Relaxed structures from a DFT study of SiMe2(NMe2)2 adsorbed on β-Si3N4(0001) with 6.0 NH2 and 6.0 NH per nm²

They can include metastable forms and reference structures, such as a clean host or a free molecule. Learned potentials proposed many of the starting structures, and made any amorphous part.

A slab (C6H63N71Si46), relaxed in r2SCAN+rVV10 with the first 60 atoms held:
186
Lattice="13.1581 0 0 -6.5791 11.3953 0 0 0 30" pbc="T T F"
H 10.907 0.976 5
H 6.859 1.361 5
H 1.971 1.461 5
H 4.328 4.775 5
H 0.28 5.159 5
H 8.55 5.26 5
H -2.251 8.573 5
H 6.859 8.957 5
H 1.971 9.058 5
H 4.546 1.866 5.36
H -0.657 2.727 5.36
H 9.268 3.005 5.359
H -2.033 5.664 5.36
H 5.922 6.525 5.36
H 2.689 6.803 5.359
H 4.546 9.463 5.36
H -0.657 10.323 5.36
H -3.89 10.602 5.359
N 8.772 0 6.197
Si 10.487 0.212 6.197
Si 7.731 1.379 6.197
Si 1.52 2.207 6.197
N -0.203 2.392 6.197
N 4.609 2.426 6.197
N 8.752 2.779 6.197
N 2.193 3.798 6.197
Si 3.908 4.011 6.197
Si 1.152 5.177 6.197
Si 8.099 6.006 6.197
N -1.97 6.225 6.197
N 6.376 6.191 6.197
N 2.173 6.577 6.197
N -4.386 7.597 6.197
Si -2.672 7.809 6.197
Si 7.731 8.975 6.197
Si 1.52 9.804 6.197
N -0.203 9.989 6.197
N 4.609 10.023 6.197
N -4.406 10.375 6.197
N 4.386 0 7.649
N 10.985 1.02 7.649
N 1.97 1.372 7.649
N 6.782 1.406 7.649
Si 5.059 1.591 7.649
Si -1.152 2.42 7.649
Si 9.251 3.586 7.649
N -2.193 3.799 7.649
N 4.406 4.818 7.649
N 0.203 5.205 7.649
N 8.549 5.171 7.649
Si -1.52 5.389 7.649
Si 5.427 6.218 7.649
Si 2.672 7.384 7.649
N 4.386 7.597 7.649
N -2.173 8.617 7.649
N 1.97 8.969 7.649
N 6.782 9.003 7.649
Si 5.059 9.188 7.649
Si -1.152 10.017 7.649
Si -3.908 11.183 7.649
N 8.772 0 9.132
Si 10.493 0.2 9.103
Si 7.738 1.39 9.102
Si 1.506 2.207 9.102
N -0.219 2.391 9.095
N 4.617 2.413 9.095
N 8.76 2.792 9.095
N 2.193 3.798 9.132
Si 3.914 3.998 9.102
Si 1.159 5.188 9.101
Si 8.085 6.006 9.102
N -1.963 6.211 9.095
N 6.36 6.19 9.095
N 2.181 6.59 9.093
N -4.386 7.597 9.132
Si -2.664 7.798 9.102
Si 7.738 8.987 9.101
Si 1.506 9.804 9.102
N -0.219 9.989 9.095
N 4.617 10.01 9.095
N -4.398 10.388 9.095
N 4.387 0.001 10.649
N 10.99 1.001 10.559
N 1.952 1.374 10.556
N 6.796 1.421 10.557
Si 5.076 1.588 10.557
Si -1.163 2.407 10.557
Si 9.246 3.601 10.557
N -2.193 3.797 10.648
N 4.412 4.8 10.557
N 0.214 5.215 10.554
N 8.531 5.174 10.557
Si -1.505 5.384 10.555
Si 5.416 6.206 10.557
Si 2.666 7.399 10.555
N 4.385 7.596 10.649
N -2.166 8.599 10.557
N 1.95 8.972 10.555
N 6.795 9.017 10.556
Si 5.074 9.183 10.557
Si -1.161 10.006 10.557
Si -3.91 11.198 10.555
N -0.158 2.418 11.94
N 4.561 2.452 11.94
N 8.757 2.724 11.94
N -2.018 6.248 11.937
N 6.421 6.219 11.94
N 2.18 6.508 11.93
N -0.156 10.022 11.94
N 4.559 10.045 11.94
N -4.4 10.32 11.937
Si 10.477 0.225 12.023
Si 7.725 1.363 12.02
Si 1.536 2.204 12.02
Si 3.895 4.024 12.019
Si 1.142 5.153 12.015
Si 8.116 6.007 12.02
Si -2.681 7.822 12.018
Si 7.726 8.959 12.016
Si 1.54 9.805 12.023
N 8.772 0.001 12.189
N 2.192 3.793 12.184
N -4.385 7.596 12.184
H 4.139 1.818 12.618
H 9.514 2.678 12.621
H -0.496 3.095 12.623
H -2.436 5.615 12.619
H 2.94 6.459 12.607
H 6.084 6.899 12.621
H 4.124 9.413 12.613
H -3.644 10.276 12.619
H -0.494 10.705 12.617
N 10.92 1.121 13.435
N 6.717 1.306 13.425
N 2.097 1.372 13.428
N 4.332 4.93 13.429
N 0.139 5.086 13.422
N 8.676 5.175 13.429
N -2.234 8.722 13.426
N 2.102 8.941 13.401
N 6.724 8.895 13.422
H 6.045 2.053 13.532
H -0.526 5.837 13.543
H 1.787 7.982 13.458
H -1.253 8.93 13.548
H 6.048 9.639 13.537
H 1.784 0.421 13.561
H 11.901 1.328 13.563
H 8.367 4.223 13.56
H 5.312 5.136 13.562
H 10.501 0.775 14.288
H 7.219 1.138 14.286
H 2.027 1.908 14.282
H 3.904 4.599 14.284
H 0.65 4.91 14.277
H 8.606 5.709 14.284
H -2.655 8.395 14.285
H 7.224 8.715 14.281
H 2.017 9.394 14.307
H 4.133 8.325 15.151
H -0.043 10.345 15.19
H 2.382 6.742 15.298
H 8.63 0.218 15.661
H 5.106 9.632 15.834
H -0.242 8.748 15.911
H 0.76 6.74 15.988
H 5.608 7.946 16.049
C 4.735 8.61 16.016
C 0.146 9.751 16.094
C 1.823 6.797 16.235
N 1.566 9.702 16.393
C 2.127 11.024 16.587
H 2.074 5.911 16.825
H 3.183 10.951 16.849
H -0.44 10.201 16.911
Si 2.269 8.33 17.204
N 3.973 8.529 17.246
H 8.193 0.198 17.377
H 5.091 9.965 18.333
C 4.743 8.922 18.403
H 5.636 8.292 18.509
H 0.553 7.974 18.924
C 1.63 8.166 18.954
H 4.156 8.825 19.315
H 2.094 7.336 19.493
H 1.778 9.076 19.539

A slab (C6H63N71Si46), relaxed in r2SCAN+rVV10 with the first 60 atoms held:
186
Lattice="13.1581 0 0 -6.5791 11.3953 0 0 0 30" pbc="T T F"
H 10.907 0.976 5
H 6.859 1.361 5
H 1.971 1.461 5
H 4.328 4.775 5
H 0.28 5.159 5
H 8.55 5.26 5
H -2.251 8.573 5
H 6.859 8.957 5
H 1.971 9.058 5
H 4.546 1.866 5.36
H -0.657 2.727 5.36
H 9.268 3.005 5.359
H -2.033 5.664 5.36
H 5.922 6.525 5.36
H 2.689 6.803 5.359
H 4.546 9.463 5.36
H -0.657 10.323 5.36
H -3.89 10.602 5.359
N 8.772 0 6.197
Si 10.487 0.212 6.197
Si 7.731 1.379 6.197
Si 1.52 2.207 6.197
N -0.203 2.392 6.197
N 4.609 2.426 6.197
N 8.752 2.779 6.197
N 2.193 3.798 6.197
Si 3.908 4.011 6.197
Si 1.152 5.177 6.197
Si 8.099 6.006 6.197
N -1.97 6.225 6.197
N 6.376 6.191 6.197
N 2.173 6.577 6.197
N -4.386 7.597 6.197
Si -2.672 7.809 6.197
Si 7.731 8.975 6.197
Si 1.52 9.804 6.197
N -0.203 9.989 6.197
N 4.609 10.023 6.197
N -4.406 10.375 6.197
N 4.386 0 7.649
N 10.985 1.02 7.649
N 1.97 1.372 7.649
N 6.782 1.406 7.649
Si 5.059 1.591 7.649
Si -1.152 2.42 7.649
Si 9.251 3.586 7.649
N -2.193 3.799 7.649
N 4.406 4.818 7.649
N 0.203 5.205 7.649
N 8.549 5.171 7.649
Si -1.52 5.389 7.649
Si 5.427 6.218 7.649
Si 2.672 7.384 7.649
N 4.386 7.597 7.649
N -2.173 8.617 7.649
N 1.97 8.969 7.649
N 6.782 9.003 7.649
Si 5.059 9.188 7.649
Si -1.152 10.017 7.649
Si -3.908 11.183 7.649
N 8.772 -0.001 9.132
Si 10.493 0.2 9.102
Si 7.738 1.39 9.102
Si 1.506 2.208 9.103
N -0.219 2.391 9.095
N 4.617 2.413 9.095
N 8.759 2.792 9.095
N 2.192 3.799 9.133
Si 3.914 3.999 9.103
Si 1.158 5.189 9.102
Si 8.085 6.006 9.102
N -1.963 6.212 9.093
N 6.36 6.19 9.095
N 2.181 6.59 9.095
N -4.386 7.597 9.133
Si -2.665 7.798 9.102
Si 7.737 8.988 9.102
Si 1.506 9.804 9.102
N -0.219 9.988 9.095
N 4.617 10.01 9.095
N -4.399 10.39 9.095
N 4.386 0 10.649
N 10.991 1.002 10.556
N 1.952 1.377 10.558
N 6.794 1.42 10.557
Si 5.074 1.587 10.557
Si -1.162 2.408 10.557
Si 9.246 3.601 10.556
N -2.193 3.797 10.648
N 4.412 4.8 10.557
N 0.215 5.221 10.555
N 8.529 5.174 10.557
Si -1.506 5.385 10.553
Si 5.415 6.206 10.555
Si 2.667 7.398 10.557
N 4.386 7.596 10.647
N -2.168 8.6 10.557
N 1.951 8.971 10.557
N 6.794 9.018 10.557
Si 5.074 9.184 10.556
Si -1.163 10.006 10.557
Si -3.912 11.2 10.557
N -0.157 2.423 11.94
N 4.561 2.45 11.939
N 8.754 2.725 11.939
N -2.039 6.247 11.93
N 6.421 6.223 11.937
N 2.182 6.518 11.94
N -0.158 10.018 11.94
N 4.559 10.047 11.937
N -4.405 10.322 11.938
Si 10.474 0.225 12.017
Si 7.723 1.363 12.02
Si 1.538 2.209 12.024
Si 3.9 4.025 12.022
Si 1.145 5.159 12.02
Si 8.114 6.01 12.018
Si -2.687 7.826 12.018
Si 7.72 8.963 12.021
Si 1.537 9.806 12.019
N 8.77 0 12.183
N 2.196 3.799 12.191
N 8.768 7.6 12.187
H 4.144 1.818 12.621
H 9.512 2.676 12.62
H -0.488 3.114 12.614
H -2.479 5.613 12.598
H 2.945 6.462 12.614
H 6.081 6.902 12.617
H 4.14 9.415 12.619
H -3.651 10.28 12.623
H -0.495 10.7 12.618
N 10.919 1.128 13.422
N 6.722 1.293 13.428
N 2.097 1.373 13.43
N 4.353 4.929 13.423
N 0.106 5.102 13.392
N 8.678 5.177 13.427
H -0.611 5.817 13.412
N -2.238 8.722 13.426
N 6.719 8.895 13.429
N 2.101 8.97 13.424
H 11.9 1.339 13.538
H 5.335 5.137 13.534
H 1.806 8.011 13.535
H -1.259 8.938 13.549
H 1.781 0.423 13.562
H 6.053 2.037 13.562
H 8.37 4.223 13.556
H 6.05 9.641 13.56
H 10.511 0.786 14.281
H 7.22 1.083 14.282
H 2.037 1.906 14.287
H 3.946 4.595 14.286
H 0.543 5.03 14.302
H 8.606 5.709 14.283
H -2.658 8.396 14.286
H 7.216 8.687 14.284
H 2.009 9.489 14.286
H -0.551 3.267 15.209
H 0.2 7.353 15.176
H 2.197 3.954 15.361
H -1.883 6.112 15.527
H -0.287 1.604 15.775
C -0.745 2.573 16.029
H 1.673 6.832 15.995
H 11.326 2.42 16.072
C 0.599 6.979 16.128
C 2.388 4.193 16.413
H 3.058 5.055 16.441
N -0.056 5.74 16.498
C -1.498 5.878 16.53
H 2.923 3.348 16.853
H -1.96 4.949 16.862
H 0.453 7.771 16.879
H -1.821 6.685 17.207
N -0.243 3.091 17.286
Si 0.776 4.472 17.331
H -0.048 1.225 18.265
C -0.517 2.212 18.398
H 11.561 2.044 18.509
C 1.168 4.877 19.113
H 1.74 5.808 19.146
H -0.148 2.634 19.332
H 1.772 4.109 19.603
H 0.263 5.029 19.707

A slab (C6H63N71Si46), relaxed in r2SCAN+rVV10 with the first 60 atoms held:
186
Lattice="13.1581 0 0 -6.5791 11.3953 0 0 0 30" pbc="T T F"
H 10.907 0.976 5
H 6.859 1.361 5
H 1.971 1.461 5
H 4.328 4.775 5
H 0.28 5.159 5
H 8.55 5.26 5
H -2.251 8.573 5
H 6.859 8.957 5
H 1.971 9.058 5
H 4.546 1.866 5.36
H -0.657 2.727 5.36
H 9.268 3.005 5.359
H -2.033 5.664 5.36
H 5.922 6.525 5.36
H 2.689 6.803 5.359
H 4.546 9.463 5.36
H -0.657 10.323 5.36
H -3.89 10.602 5.359
N 8.772 0 6.197
Si 10.487 0.212 6.197
Si 7.731 1.379 6.197
Si 1.52 2.207 6.197
N -0.203 2.392 6.197
N 4.609 2.426 6.197
N 8.752 2.779 6.197
N 2.193 3.798 6.197
Si 3.908 4.011 6.197
Si 1.152 5.177 6.197
Si 8.099 6.006 6.197
N -1.97 6.225 6.197
N 6.376 6.191 6.197
N 2.173 6.577 6.197
N -4.386 7.597 6.197
Si -2.672 7.809 6.197
Si 7.731 8.975 6.197
Si 1.52 9.804 6.197
N -0.203 9.989 6.197
N 4.609 10.023 6.197
N -4.406 10.375 6.197
N 4.386 0 7.649
N 10.985 1.02 7.649
N 1.97 1.372 7.649
N 6.782 1.406 7.649
Si 5.059 1.591 7.649
Si -1.152 2.42 7.649
Si 9.251 3.586 7.649
N -2.193 3.799 7.649
N 4.406 4.818 7.649
N 0.203 5.205 7.649
N 8.549 5.171 7.649
Si -1.52 5.389 7.649
Si 5.427 6.218 7.649
Si 2.672 7.384 7.649
N 4.386 7.597 7.649
N -2.173 8.617 7.649
N 1.97 8.969 7.649
N 6.782 9.003 7.649
Si 5.059 9.188 7.649
Si -1.152 10.017 7.649
Si -3.908 11.183 7.649
N 8.773 0.001 9.132
Si 10.494 0.201 9.104
Si 7.738 1.39 9.102
Si 1.506 2.208 9.102
N -0.219 2.392 9.094
N 4.617 2.413 9.095
N 8.76 2.792 9.095
N 2.193 3.798 9.133
Si 3.914 3.999 9.103
Si 1.159 5.189 9.101
Si 8.085 6.006 9.103
N -1.963 6.211 9.095
N 6.361 6.189 9.095
N 2.182 6.59 9.094
N -4.387 7.597 9.133
Si -2.666 7.797 9.102
Si 7.737 8.987 9.102
Si 1.506 9.805 9.101
N -0.219 9.989 9.095
N 4.618 10.01 9.095
N -4.399 10.39 9.095
N 4.385 0 10.649
N 10.994 1.001 10.559
N 1.95 1.376 10.558
N 6.794 1.419 10.556
Si 5.075 1.587 10.556
Si -1.164 2.409 10.555
Si 9.245 3.6 10.558
N -2.194 3.799 10.649
N 4.413 4.8 10.557
N 0.216 5.222 10.556
N 8.53 5.173 10.558
Si -1.505 5.386 10.556
Si 5.417 6.206 10.556
Si 2.67 7.401 10.553
N 4.388 7.596 10.646
N -2.169 8.599 10.557
N 1.951 8.972 10.554
N 6.795 9.018 10.558
Si 5.074 9.183 10.556
Si -1.164 10.005 10.556
Si -3.913 11.199 10.558
N -0.153 2.44 11.934
N 4.559 2.452 11.937
N 8.755 2.72 11.94
N -2.019 6.249 11.938
N 6.422 6.219 11.939
N 2.182 6.525 11.935
N -0.16 10.017 11.938
N 4.553 10.041 11.939
N -4.404 10.321 11.94
Si 10.475 0.225 12.024
Si 7.722 1.359 12.021
Si 1.54 2.214 12.02
Si 3.9 4.027 12.021
Si 1.149 5.167 12.015
Si 8.116 6.006 12.021
Si -2.682 7.823 12.02
Si 7.724 8.958 12.02
Si 1.534 9.804 12.017
N 2.195 3.803 12.186
N -4.386 7.596 12.187
N 2.192 11.391 12.185
H 4.146 1.819 12.622
H 9.518 2.662 12.616
H -0.484 3.132 12.606
H -2.438 5.616 12.62
H 2.938 6.48 12.617
H 6.082 6.896 12.621
H 4.121 9.406 12.61
H -3.647 10.275 12.621
H -0.495 10.699 12.618
N 10.945 1.134 13.41
N 6.713 1.287 13.422
N 2.091 1.378 13.429
H 11.925 1.387 13.438
N 4.342 4.926 13.429
N 0.146 5.112 13.422
N 8.678 5.17 13.429
N -2.241 8.724 13.428
N 6.715 8.891 13.423
N 2.089 8.966 13.424
H -0.523 5.86 13.538
H 6.032 9.628 13.529
H 1.777 0.426 13.554
H 6.048 2.036 13.55
H 8.362 4.218 13.554
H 5.323 5.129 13.562
H 1.77 8.016 13.553
H -1.262 8.936 13.559
H 10.662 0.767 14.314
H 7.212 1.091 14.279
H 2.011 1.909 14.286
H 3.913 4.598 14.283
H 0.646 4.926 14.28
H 8.603 5.699 14.287
H -2.67 8.4 14.284
H 7.205 8.71 14.289
H 2.018 9.503 14.276
H 11.002 3.13 15.099
H 4.171 9.893 15.284
H 6.332 11.167 15.337
H 8.883 2.13 15.448
H -0.45 3.238 15.526
C -1.468 3.492 15.864
H -1.537 4.588 15.889
C 12.617 0.118 16.337
C 3.954 10.32 16.273
N 11.175 0.212 16.441
H 2.869 10.415 16.363
H 8.128 0.917 16.488
H -0.086 1.095 16.5
C 8.756 1.812 16.486
H 8.206 2.596 17.013
H 4.287 9.586 17.023
H 6.464 10.809 17.07
N 11.392 2.924 17.163
Si 10.414 1.519 17.297
H 0.181 3.136 17.985
C -0.869 3.403 18.191
H -0.915 4.497 18.261
C 10.161 1.121 19.107
H 9.49 0.263 19.196
H -1.134 2.995 19.165
H 11.094 0.851 19.607
H 9.708 1.95 19.657

A slab (C6H63N71Si46), relaxed in r2SCAN+rVV10 with the first 60 atoms held:
186
Lattice="13.1581 0 0 -6.5791 11.3953 0 0 0 30" pbc="T T F"
H 10.907 0.976 5
H 6.859 1.361 5
H 1.971 1.461 5
H 4.328 4.775 5
H 0.28 5.159 5
H 8.55 5.26 5
H -2.251 8.573 5
H 6.859 8.957 5
H 1.971 9.058 5
H 4.546 1.866 5.36
H -0.657 2.727 5.36
H 9.268 3.005 5.359
H -2.033 5.664 5.36
H 5.922 6.525 5.36
H 2.689 6.803 5.359
H 4.546 9.463 5.36
H -0.657 10.323 5.36
H -3.89 10.602 5.359
N 8.772 0 6.197
Si 10.487 0.212 6.197
Si 7.731 1.379 6.197
Si 1.52 2.207 6.197
N -0.203 2.392 6.197
N 4.609 2.426 6.197
N 8.752 2.779 6.197
N 2.193 3.798 6.197
Si 3.908 4.011 6.197
Si 1.152 5.177 6.197
Si 8.099 6.006 6.197
N -1.97 6.225 6.197
N 6.376 6.191 6.197
N 2.173 6.577 6.197
N -4.386 7.597 6.197
Si -2.672 7.809 6.197
Si 7.731 8.975 6.197
Si 1.52 9.804 6.197
N -0.203 9.989 6.197
N 4.609 10.023 6.197
N -4.406 10.375 6.197
N 4.386 0 7.649
N 10.985 1.02 7.649
N 1.97 1.372 7.649
N 6.782 1.406 7.649
Si 5.059 1.591 7.649
Si -1.152 2.42 7.649
Si 9.251 3.586 7.649
N -2.193 3.799 7.649
N 4.406 4.818 7.649
N 0.203 5.205 7.649
N 8.549 5.171 7.649
Si -1.52 5.389 7.649
Si 5.427 6.218 7.649
Si 2.672 7.384 7.649
N 4.386 7.597 7.649
N -2.173 8.617 7.649
N 1.97 8.969 7.649
N 6.782 9.003 7.649
Si 5.059 9.188 7.649
Si -1.152 10.017 7.649
Si -3.908 11.183 7.649
N 8.772 0 9.132
Si 10.493 0.201 9.102
Si 7.738 1.39 9.102
Si 1.505 2.207 9.102
N -0.219 2.393 9.094
N 4.618 2.413 9.095
N 8.759 2.792 9.095
N 2.193 3.798 9.132
Si 3.914 3.999 9.102
Si 1.159 5.188 9.102
Si 8.085 6.006 9.103
N -1.961 6.211 9.095
N 6.36 6.19 9.095
N 2.181 6.59 9.095
N -4.386 7.597 9.133
Si -2.664 7.797 9.102
Si 7.738 8.987 9.102
Si 1.506 9.805 9.102
N -0.219 9.989 9.095
N 4.617 10.01 9.096
N -4.399 10.389 9.094
N 4.386 0.001 10.65
N 10.991 1.003 10.555
N 1.949 1.375 10.556
N 6.795 1.42 10.557
Si 5.075 1.589 10.558
Si -1.162 2.41 10.556
Si 9.247 3.601 10.556
N -2.193 3.799 10.649
N 4.411 4.801 10.556
N 0.217 5.218 10.557
N 8.532 5.174 10.557
Si -1.503 5.385 10.557
Si 5.416 6.207 10.557
Si 2.666 7.4 10.557
N -2.166 8.598 10.557
N 1.952 8.973 10.557
N 6.794 9.015 10.558
Si 5.074 9.184 10.557
Si -1.163 10.005 10.557
Si -3.912 11.199 10.554
N 4.385 7.597 10.651
N -0.157 2.426 11.938
N 4.563 2.454 11.942
N 8.754 2.724 11.938
N 6.424 6.219 11.938
N -2.013 6.25 11.94
N 2.171 6.525 11.94
N -0.157 10.017 11.939
N 4.563 10.05 11.94
N -4.392 10.306 11.93
Si 10.476 0.228 12.017
Si 7.725 1.361 12.018
Si 1.538 2.209 12.023
Si 3.897 4.027 12.02
Si 1.144 5.161 12.022
Si 8.118 6.004 12.021
Si -2.68 7.821 12.02
Si 7.725 8.954 12.019
Si 1.537 9.805 12.02
N 8.773 -0.001 12.183
N 2.194 3.799 12.189
N -4.384 7.593 12.188
H 4.12 1.818 12.608
H 9.511 2.678 12.619
H -0.495 3.107 12.617
H -2.427 5.617 12.624
H 2.929 6.481 12.62
H 6.082 6.893 12.622
H 4.145 9.418 12.622
H -3.622 10.244 12.596
H -0.496 10.694 12.621
H 1.845 0.366 13.438
N 10.916 1.137 13.419
N 2.103 1.342 13.392
N 6.723 1.293 13.427
N 4.339 4.94 13.421
N 0.144 5.087 13.431
N 8.677 5.172 13.429
N -2.241 8.728 13.426
N 6.728 8.897 13.431
N 2.098 8.975 13.429
H 11.895 1.355 13.538
H 6.05 2.038 13.541
H 8.364 4.221 13.564
H 5.317 5.144 13.566
H -0.518 5.833 13.583
H 1.786 8.024 13.564
H -1.261 8.929 13.566
H 6.057 9.641 13.559
H 10.501 0.809 14.28
H 7.227 1.115 14.286
H 2.098 1.772 14.309
H 3.884 4.659 14.277
H 0.63 4.835 14.281
H 8.615 5.709 14.283
H -2.689 8.43 14.281
H 7.222 8.69 14.288
H 2.034 9.512 14.283
H 4.312 2.472 15.034
H 0.279 0.388 15.282
H -4.209 10.381 15.288
H 4.438 0.78 15.486
H -0.651 1.752 15.91
C 4.21 1.773 15.874
H 2.448 3.815 15.863
C -0.305 0.731 16.137
H 11.963 0.09 16.214
C -3.943 10.326 16.347
N 2.86 1.824 16.404
H -2.872 10.118 16.399
H 4.973 2.046 16.622
C 2.455 3.171 16.755
H -4.468 9.475 16.788
H 1.444 3.166 17.166
Si 2.18 0.484 17.28
N 0.474 0.679 17.356
H 3.125 3.644 17.49
H -0.648 2.125 18.424
C -0.283 1.09 18.516
H 11.994 0.449 18.653
H 3.918 0.215 18.993
C 2.838 0.382 19.028
H 0.32 1.024 19.42
H 2.674 1.304 19.591
H -4.182 10.954 19.594
